Relaxed structures from a DFT study of a Ti vacancy in a stack of amorphous HfO2 and amorphous SiO2 between TiN(001) electrodes with 1.7 more O per nm²

They can include metastable forms and reference structures, such as a clean host or a free molecule. Learned potentials proposed many of the starting structures, and made any amorphous part.

A periodic cell (Hf35N65O122Si24Ti64), relaxed in r2SCAN:
310
Lattice="10.79 0 0 0 10.79 0 -0.2897 2.055 31.5144" pbc="T T T"
N 10.548 1.155 0.004
N 1.401 3.602 0.004
N 5.508 4.434 0.032
N 3.038 6.101 -0.001
N 0.544 7.742 0.024
N 8.845 9.426 0.045
N 6.359 0.314 0.061
N 3.908 1.959 0.075
N 8.034 2.749 0.12
N 9.684 5.294 0.082
N 7.163 6.9 0.075
N 4.661 8.569 0.078
N 2.227 10.243 0.057
Ti 4.293 10.649 0.09
Ti 5.937 2.345 0.178
Ti 3.467 4.033 0.163
Ti 0.975 5.712 0.155
Ti 5.09 6.51 0.15
Ti 2.626 8.161 0.159
N 8.453 0.704 2.115
Ti 10.524 1.117 2.096
N 1.787 1.534 2.103
N 5.956 2.359 2.144
Ti 8.092 2.762 2.13
N 10.103 3.192 2.104
Ti 1.345 3.558 2.147
N 3.452 4.021 2.14
N 7.606 4.843 2.089
Ti 9.649 5.265 2.123
N 0.954 5.683 2.123
Ti 3.029 6.098 2.146
N 5.12 6.515 2.131
Ti 7.231 6.944 2.13
N 9.262 7.35 2.104
N 2.612 8.183 2.132
N 6.786 9.005 2.099
Ti 8.851 9.431 2.127
N 0.13 9.846 2.089
Ti 2.182 10.293 2.136
N 4.287 10.664 2.136
Ti 6.391 0.283 2.166
Ti 3.834 1.923 2.156
Ti 5.567 4.441 2.168
Ti 0.493 7.787 2.155
Ti 4.723 8.607 2.17
Ti 3.442 4.024 4.237
Ti 7.612 4.851 4.204
Ti 0.964 5.691 4.22
N 0.544 7.769 4.24
Ti 6.8 9.01 4.221
N 8.853 9.421 4.237
N 6.371 0.287 4.268
Ti 8.436 0.71 4.313
N 10.507 1.125 4.254
Ti 1.784 1.54 4.322
N 3.861 1.95 4.274
Ti 5.956 2.371 4.255
N 8.021 2.781 4.275
Ti 10.07 3.192 4.306
N 1.364 3.605 4.251
N 5.529 4.438 4.266
N 9.673 5.271 4.255
N 3.037 6.104 4.261
Ti 5.118 6.506 4.26
N 7.198 6.928 4.257
Ti 9.259 7.337 4.298
Ti 2.623 8.173 4.254
N 4.713 8.593 4.259
Ti 0.121 9.841 4.269
N 2.205 10.261 4.269
Ti 4.296 10.679 4.275
N 3.425 4.03 6.338
N 7.596 4.861 6.304
N 5.131 6.514 6.348
Ti 0.558 7.76 6.327
Ti 4.748 8.597 6.346
Ti 8.842 9.4 6.339
N 8.432 0.716 6.406
Ti 10.504 1.113 6.391
N 1.773 1.544 6.404
Ti 3.844 1.964 6.419
N 5.939 2.373 6.381
N 10.059 3.201 6.427
Ti 1.307 3.621 6.362
Ti 5.6 4.458 6.375
Ti 9.598 5.263 6.383
N 0.961 5.697 6.362
Ti 3.072 6.105 6.388
Ti 7.192 6.886 6.429
N 9.268 7.338 6.391
N 2.641 8.181 6.355
N 6.796 9.003 6.399
N 0.133 9.834 6.395
Ti 2.212 10.252 6.406
N 4.294 10.669 6.389
Ti 6.371 11.075 6.367
Ti 8.002 2.845 6.451
Ti 3.404 4.05 8.386
N 5.372 4.409 8.355
N 9.787 5.283 8.402
Ti 5.196 6.506 8.405
N 0.568 7.756 8.436
Ti 2.652 8.178 8.427
N 4.769 8.612 8.413
N 8.869 9.392 8.428
Ti 4.36 10.598 8.399
Ti 8.439 0.618 8.478
Ti 1.689 1.577 8.453
N 3.833 1.954 8.535
Ti 5.974 2.481 8.455
Ti 9.991 3.317 8.49
N 1.304 3.643 8.457
Ti 0.926 5.732 8.461
N 3.068 6.103 8.53
N 7.2 6.98 8.533
Ti 9.288 7.309 8.473
Ti 0.118 9.757 8.477
N 6.356 11.071 8.472
N 10.497 1.113 8.557
N 7.992 2.725 8.649
Ti 6.831 9.073 8.676
N 2.247 10.249 8.68
O 2.899 8.084 10.422
O 5.817 2.464 10.469
O 5.183 6.487 10.502
O 9.232 7.082 10.524
O 0.208 9.898 10.48
O 8.523 11.442 10.503
O 1.651 1.914 10.589
O 3.116 4.031 10.551
O 1.025 5.825 10.562
O 7.133 8.897 10.592
Hf 3.843 2.096 10.688
O 10.065 3.047 10.699
Hf 3.271 6.126 10.701
Hf 7.203 6.678 10.683
Hf 7.755 2.788 10.936
Hf 10.573 0.994 11.116
O 7.364 4.751 11.111
Hf 2.154 9.795 11.08
O 3.961 10.839 11.176
Hf 1.021 3.949 11.388
Hf 10.488 7.082 12.035
Hf 7.914 10.122 12.064
O 1.408 8.186 12.383
O 6.819 1.135 12.472
O 1.328 11.099 12.507
O 10.498 5.055 12.616
O 2.652 5.507 12.614
O 9.445 0.97 12.746
O 3.847 2.129 12.728
O 9.4 8.797 12.734
O 7.196 6.778 12.816
O 8.16 3.337 12.912
O 6.098 9.506 12.934
O 5.118 4.427 13.093
Hf 4.941 11.179 13.201
O 1.398 3.159 13.433
Hf 6.935 4.829 13.536
O 4.172 7.695 13.849
Hf 3.42 3.904 13.944
Hf 2.316 7.164 13.853
Hf 8.057 1.709 14.116
O 10.563 6.993 14.17
Hf 6.146 7.882 14.185
Hf 1.86 1.042 14.322
O 3.363 10.36 14.261
O 8.207 10.351 14.407
Hf -0.111 4.692 14.604
Hf 9.837 8.975 14.76
O 5.971 11.619 14.939
O 1.828 5.469 15.023
O 0.227 10.713 15.007
O 3.55 2.081 15.077
O 9.735 2.893 15.081
O 6.815 3.255 15.094
O 6.125 6.079 15.119
O 8.641 5.194 15.415
O 1.764 8.373 15.401
O 8.029 8.091 15.465
O 4.236 4.246 15.787
O 5.551 9.07 15.793
Hf 3.561 9.188 16.102
O 8.199 1.448 16.242
O 1.294 2.013 16.217
Hf 5.167 2.309 16.235
Hf 7.147 10.304 16.282
O 3.516 7.018 16.495
Hf 10.267 1.116 16.565
Hf 8.258 3.529 16.684
O -0.002 5.284 16.731
O 10.351 7.881 16.684
Hf 5.066 5.722 16.795
Hf 1.435 6.786 16.809
Hf 8.662 6.703 16.869
O 9.204 10.088 16.924
O 3.122 10.853 16.942
O 6.275 3.877 17.479
O 6.109 11.599 17.542
O 6.749 6.778 17.649
O 9.871 2.769 17.737
Hf 2.277 1.575 17.969
O 4.126 2.546 18.076
O 0.523 11.057 18.116
O 8.684 4.971 18.223
O 1.494 8.437 18.187
O 7.007 9.335 18.161
Hf 10.331 9.207 18.392
O 4.151 8.974 18.492
Hf 0.086 4.278 18.58
O 1.634 5.77 18.613
O 4.51 6.186 18.716
O 9.158 7.454 18.965
Hf 5.752 7.917 19.035
O 1.514 3.097 19.063
O 7.555 2.091 19.257
Hf 5.852 3.058 19.29
Hf 7.036 10.977 19.357
Hf 2.547 9.164 19.705
O 9.021 10.311 19.916
O 2.738 11.309 19.858
Hf 2.985 5.71 20.078
Hf 8.436 5.922 20.095
O 5.322 12.009 20.145
O 0.476 9.288 20.381
O 7.064 4.316 20.535
O 10.175 4.778 20.526
O 4.607 4.46 20.606
O 6.326 6.666 20.599
O 6.289 9.367 20.614
O 3.123 7.566 20.668
Si 3.917 11.7 20.894
Si 10.035 10.024 21.175
Si 5.905 5.223 21.257
O 1.749 5.113 21.541
O 4.128 10.252 21.639
O 3.721 2.137 21.927
Si 0.316 4.535 21.933
O -0.193 11.32 21.925
O 8.429 6.235 22.017
Si 5.675 9.808 22.039
O 0.384 2.967 22.293
O 9.31 9.073 22.274
O 6.524 11.118 22.512
O 5.767 5.192 22.85
Si 0.443 1.539 23.005
O 10.392 5.197 23.229
O 5.638 8.736 23.233
O 1.971 11.896 23.364
Si 3.363 1.895 23.517
O 6.569 2.789 23.489
Si 8.943 5.886 23.494
O 0.653 8.474 23.619
Si 9.824 8.648 23.765
Si 6.226 12.039 23.837
O 3.191 9.21 24.045
Si 6.422 4.309 24.06
O 4.624 11.858 24.127
O 7.894 4.941 24.312
O 9.133 7.288 24.274
O 3.2 3.201 24.45
O 10.477 12.197 24.427
Si 4.619 8.573 24.479
Si 1.76 8.893 24.728
O 4.344 7.014 24.803
O 9.539 9.801 24.855
O 7.088 11.49 25.047
O 5.422 4.267 25.342
Si -0.228 10.92 25.448
O 1.237 10.216 25.476
Si 3.873 3.925 25.756
O 1.966 7.664 25.77
O 5.142 9.207 25.877
O 2.989 5.24 26.071
Si 3.303 6.796 26.052
Si 7.153 11.593 26.671
O 10.247 11.373 26.935
O 7.861 2.222 26.971
O 3.773 3.131 27.15
O 7.865 10.222 27.155
O 5.621 11.736 27.193
O 4.008 7.383 27.4
Si 4.915 8.74 27.441
O 8.19 4.824 27.605
O 8.658 7.511 27.625
O 1.693 12.473 27.634
O 10.168 3.032 27.832
Si 8.567 3.281 27.984
Si 0.113 12.388 28.023
Si 7.899 8.899 28.116
O 6.312 8.492 28.17
O 4.156 9.907 28.296
Si 2.831 2.572 28.363
Si 8.51 6.138 28.542
Si 4.992 11.292 28.618
O 3.917 12.41 29.211
O 2.096 3.542 29.404
O 8.079 2.925 29.481
O 9.781 5.654 29.451
O 8.663 9.311 29.476
O -0.088 11.828 29.502
O 7.322 6.515 29.578
O 6.221 11.08 29.599
Ti 8.125 2.787 31.299
Ti 1.594 3.599 31.263
Ti 9.877 5.282 31.267
Ti 8.941 9.38 31.281
Ti -0.157 11.869 31.346
Ti 7.269 6.872 31.396
Ti 6.485 11.076 31.46
